Relaxed point defects in Ta2V3C4 (C2/m)

Each is one defect in a periodic cell, named by the atoms that it adds and removes. Nearby atoms may have rearranged, and its site needn't be the most stable one. Unless it was free, the lattice is the bulk crystal's, which may come from another functional.

One interstitial H atom (C8HTa4V6), relaxed in r2SCAN with the lattice free:
19
Lattice="-4.9392 1.5096 0.0132 -0.0001 -6.0388 -0.0008 1.4532 -1.5088 6.4478" pbc="T T T"
V -4.85 -1.555 0.057
V -4.852 1.471 0.056
C -1.266 -4.569 0.651
C -1.269 -1.553 0.652
V -2.639 -3.07 1.211
V -2.643 -0.034 1.222
C -3.9 -4.573 1.939
C -3.885 -1.55 1.937
Ta -0.284 -4.565 2.558
Ta -0.292 -1.554 2.559
H -1.585 -6.08 3.397
Ta -2.994 -4.567 3.979
Ta -3.001 -1.558 3.981
C 0.598 -4.571 4.599
C 0.612 -1.551 4.596
V -0.653 -6.084 5.289
V -0.646 -3.058 5.32
C -2.026 -4.568 5.887
C -2.027 -1.555 5.887

One interstitial N atom (C32NTa16V24), relaxed in r2SCAN with the lattice free:
73
Lattice="3.4761 6.0325 -6.4553 -6.9523 0 12.9106 9.8914 0 -0.0041" pbc="T T T"
V 13.341 6.03 -6.436
C 7.072 6.03 -5.833
V 10.627 6.03 -5.292
C 9.372 4.52 -4.562
C 4.422 6.03 -4.561
Ta 3.105 4.512 -3.932
Ta 8.044 6.03 -3.941
Ta 5.34 3.01 -2.535
Ta 10.269 4.512 -2.529
Ta 5.331 6.03 -2.519
C 8.926 3.032 -1.891
C 4.003 4.52 -1.899
C 8.953 6.03 -1.9
V 7.693 1.531 -1.177
V 2.755 3.025 -1.168
V 7.692 4.518 -1.182
V 2.747 6.03 -1.168
C 1.372 1.505 -0.611
C 6.311 3.014 -0.618
C 1.37 4.513 -0.622
C 6.303 6.03 -0.628
V 4.941 1.511 0.006
V 0.004 3.013 -0.001
V 4.958 4.516 -0.011
V 0.034 6.03 -0.025
C 8.528 1.513 0.616
C 3.588 3.013 0.612
C 8.527 4.521 0.606
C 3.582 6.03 0.608
V 2.207 1.509 1.176
V 7.144 3.002 1.162
V 2.205 4.496 1.172
V 7.124 6.03 1.153
C 5.896 1.507 1.894
C 0.972 2.995 1.885
C 5.886 4.522 1.889
C 0.958 6.03 1.882
Ta -0.371 1.514 2.523
Ta 4.558 3.017 2.529
Ta -0.378 4.541 2.515
Ta 4.533 6.03 2.521
N -1.734 6.03 3.227
Ta 6.793 1.514 3.926
Ta 1.864 3.017 3.92
Ta 6.8 4.541 3.935
Ta 1.89 6.03 3.928
C 0.527 1.507 4.556
C 5.45 2.995 4.564
C 0.537 4.522 4.561
C 5.465 6.03 4.568
V 4.216 1.509 5.273
V -0.721 3.002 5.288
V 4.217 4.496 5.278
V -0.701 6.03 5.296
C -2.106 1.513 5.833
C 2.835 3.013 5.837
C -2.104 4.521 5.844
C 2.841 6.03 5.842
V 1.482 1.511 6.444
V -3.472 3.013 6.455
V 1.465 4.516 6.461
C 5.051 1.505 7.061
C 0.112 3.014 7.068
C 5.052 4.513 7.072
V -1.271 1.531 7.627
V 3.668 3.025 7.617
V -1.269 4.518 7.632
C 2.41 1.504 8.344
C -2.504 3.032 8.341
Ta -3.854 1.485 8.97
Ta 1.082 3.01 8.985
Ta 3.324 1.485 10.39
C -2.939 1.504 11.016

One interstitial B atom (BC32Ta16V24), relaxed in r2SCAN with the lattice free:
73
Lattice="3.4979 6.0452 -6.4677 -6.9958 0 12.9354 9.9062 0 -0.0293" pbc="T T T"
V 13.339 6.043 -6.455
C 7.085 6.043 -5.862
V 10.649 6.043 -5.31
C 9.384 4.534 -4.578
C 4.441 6.043 -4.572
Ta 8.063 6.043 -3.952
Ta 3.127 4.521 -3.939
Ta 5.348 3.01 -2.534
Ta 10.273 4.521 -2.544
Ta 5.337 6.043 -2.531
C 8.913 3.053 -1.903
C 4.016 4.534 -1.905
C 8.959 6.043 -1.911
V 7.688 1.526 -1.186
V 2.759 3.048 -1.174
V 7.691 4.559 -1.165
V 2.751 6.043 -1.173
C 1.361 1.514 -0.605
C 6.316 3.021 -0.617
C 1.373 4.524 -0.622
C 6.314 6.043 -0.621
V 4.918 1.496 0.009
V -0.002 3.02 0.007
V 4.984 4.544 -0.024
V 0.061 6.043 -0.028
C 8.529 1.516 0.606
C 3.586 3.019 0.601
C 8.54 4.526 0.589
C 3.585 6.043 0.601
V 2.211 1.481 1.15
V 7.143 2.992 1.158
V 2.214 4.514 1.171
V 7.16 6.043 1.259
C 5.886 1.506 1.89
C 0.989 2.988 1.888
C 5.876 4.528 1.886
C 0.97 6.043 1.882
Ta -0.371 1.52 2.528
Ta 4.554 3.03 2.518
Ta -0.365 4.54 2.508
Ta 4.521 6.043 2.521
B -1.751 6.043 3.241
Ta 6.775 1.52 3.924
Ta 1.85 3.03 3.934
Ta 6.769 4.54 3.944
Ta 1.883 6.043 3.931
C 0.518 1.506 4.563
C 5.415 2.988 4.564
C 0.528 4.528 4.566
C 5.434 6.043 4.57
V -0.756 6.043 5.194
V 4.193 1.481 5.303
V -0.739 2.992 5.294
V 4.19 4.514 5.282
C -2.125 1.516 5.846
C 2.818 3.019 5.851
C -2.136 4.526 5.863
C 2.819 6.043 5.851
V 1.486 1.496 6.444
V -3.5 3.02 6.475
V 1.42 4.544 6.476
C 5.043 1.514 7.057
C 0.088 3.021 7.069
C 5.031 4.524 7.074
V -1.284 1.526 7.638
V 3.645 3.048 7.626
V -1.287 4.559 7.617
C 2.378 1.512 8.354
C -2.509 3.053 8.356
Ta -3.863 1.5 8.976
Ta 1.056 3.01 8.986
Ta 3.271 1.5 10.412
C -2.97 1.512 11.034

One interstitial O atom (C32OTa16V24), relaxed in r2SCAN with the lattice free:
73
Lattice="3.4713 6.0322 -6.4581 -6.9427 0 12.9161 9.891 0 0.0028" pbc="T T T"
V 3.477 6.029 -6.447
C 7.074 6.029 -5.823
V 10.624 6.029 -5.282
C 9.372 4.52 -4.559
C 4.417 6.029 -4.561
Ta 3.09 4.52 -3.93
Ta 8.036 6.029 -3.927
Ta 5.343 3.022 -2.53
Ta 10.28 4.52 -2.527
Ta 5.333 6.029 -2.53
C 8.927 3.031 -1.886
C 3.997 4.52 -1.897
C 8.953 6.029 -1.895
V 7.69 1.519 -1.164
V 2.754 3.007 -1.166
V 7.698 4.495 -1.2
V 2.746 6.029 -1.175
C 1.376 1.5 -0.615
C 6.309 3.015 -0.616
C 1.369 4.515 -0.622
C 6.296 6.029 -0.634
V 4.969 1.52 0.006
V 0.004 3.013 -0.001
V 4.929 4.506 -0.004
V 9.893 6.029 -0.01
C 8.529 1.512 0.623
C 3.589 3.011 0.617
C 8.523 4.526 0.617
C 3.581 6.029 0.612
V 7.103 6.029 1.08
V 2.201 1.532 1.201
V 7.144 3.019 1.168
V 2.208 4.507 1.166
C 5.901 1.507 1.899
C 0.972 2.996 1.887
C 5.897 4.525 1.897
C 0.956 6.029 1.888
Ta -0.382 1.506 2.529
Ta 4.556 3.005 2.532
Ta -0.344 4.502 2.504
Ta 4.553 6.029 2.523
O -1.732 6.029 3.228
Ta 6.809 1.506 3.931
Ta 1.871 3.005 3.928
Ta 1.874 6.029 3.937
Ta 6.771 4.502 3.955
C 0.526 1.507 4.561
C 5.455 2.996 4.572
C 0.53 4.525 4.563
C 5.471 6.029 4.571
V 4.226 1.532 5.258
V -0.717 3.019 5.292
V 4.219 4.507 5.294
V -0.676 6.029 5.38
C -2.102 1.512 5.836
C 2.838 3.011 5.842
C -2.096 4.526 5.843
C 2.846 6.029 5.848
V 1.457 1.52 6.454
V -3.468 3.013 6.457
V 1.498 4.506 6.464
C 5.051 1.5 7.075
C 0.118 3.015 7.075
C 5.058 4.515 7.081
V -1.263 1.519 7.624
V 3.673 3.007 7.626
V -1.271 4.495 7.659
C -2.5 3.031 8.345
C 2.425 1.501 8.355
Ta -3.815 1.524 8.962
Ta 1.084 3.022 8.99
Ta 3.3 1.524 10.413
C -2.941 1.501 11.021

One interstitial P atom (C32PTa16V24), relaxed in r2SCAN with the lattice free:
73
Lattice="3.501 6.0658 -6.4898 -7.0009 0.0096 12.9892 9.9233 0.0009 -0.0241" pbc="T T T"
C 7.035 6.01 -5.879
V 10.638 6.029 -5.323
C 9.393 4.521 -4.615
C 4.391 6.017 -4.591
Ta 3.055 4.49 -3.952
Ta 8.039 6.001 -3.98
Ta 10.259 4.482 -2.575
Ta 5.299 2.955 -2.54
Ta 5.274 6.011 -2.543
C 8.91 6.016 -1.961
C 8.938 2.982 -1.933
C 3.93 4.529 -1.907
V 7.691 1.479 -1.245
V 2.697 2.984 -1.227
V 7.659 4.511 -1.202
V 2.696 6.042 -1.167
C 1.308 1.451 -0.62
C 6.284 2.987 -0.632
C 1.311 4.466 -0.647
C 6.275 6.01 -0.646
V 9.808 5.99 -0.133
V 4.855 1.493 0.042
V 9.833 2.967 -0.022
V 4.915 4.489 -0.024
C 8.506 1.464 0.6
C 3.575 2.943 0.589
C 8.487 4.495 0.588
C 3.532 6.012 0.596
V 7.128 2.974 1.14
V 2.21 4.276 1.097
V 2.146 1.464 1.154
V 7.106 5.989 1.152
C 5.855 1.468 1.889
C 0.88 2.96 1.899
C 5.873 4.479 1.877
P 1.004 6.013 1.869
Ta -0.443 1.464 2.527
Ta 4.547 2.991 2.523
Ta 4.5 6.05 2.503
Ta -0.561 4.407 2.596
Ta 6.751 1.474 3.935
Ta 6.751 4.513 3.926
Ta 1.785 2.995 3.951
Ta 1.834 6.061 4.117
C 0.466 1.473 4.578
C 5.424 2.984 4.56
C 0.437 4.484 4.59
C 5.427 6.019 4.575
V 4.157 1.482 5.295
V -0.809 2.994 5.284
V 4.188 4.479 5.314
V -0.806 6.004 5.322
C -2.19 1.494 5.867
C 2.789 2.999 5.851
C -2.194 4.52 5.872
C 2.816 6.023 5.923
V 1.468 1.48 6.444
V 6.397 2.984 6.446
V 1.387 4.464 6.508
V 6.338 6.028 6.484
C 4.988 1.471 7.078
C 0.089 3.044 7.075
C 5.004 4.507 7.091
V -1.249 1.739 7.649
V -1.359 4.539 7.648
V 3.622 3.017 7.651
C 2.362 1.464 8.365
C -2.627 3.018 8.391
Ta 1.039 2.963 9.017
Ta -4.075 1.555 9.072
C -0.347 1.475 9.735
Ta 3.285 1.463 10.424
C -3.056 1.482 11.1
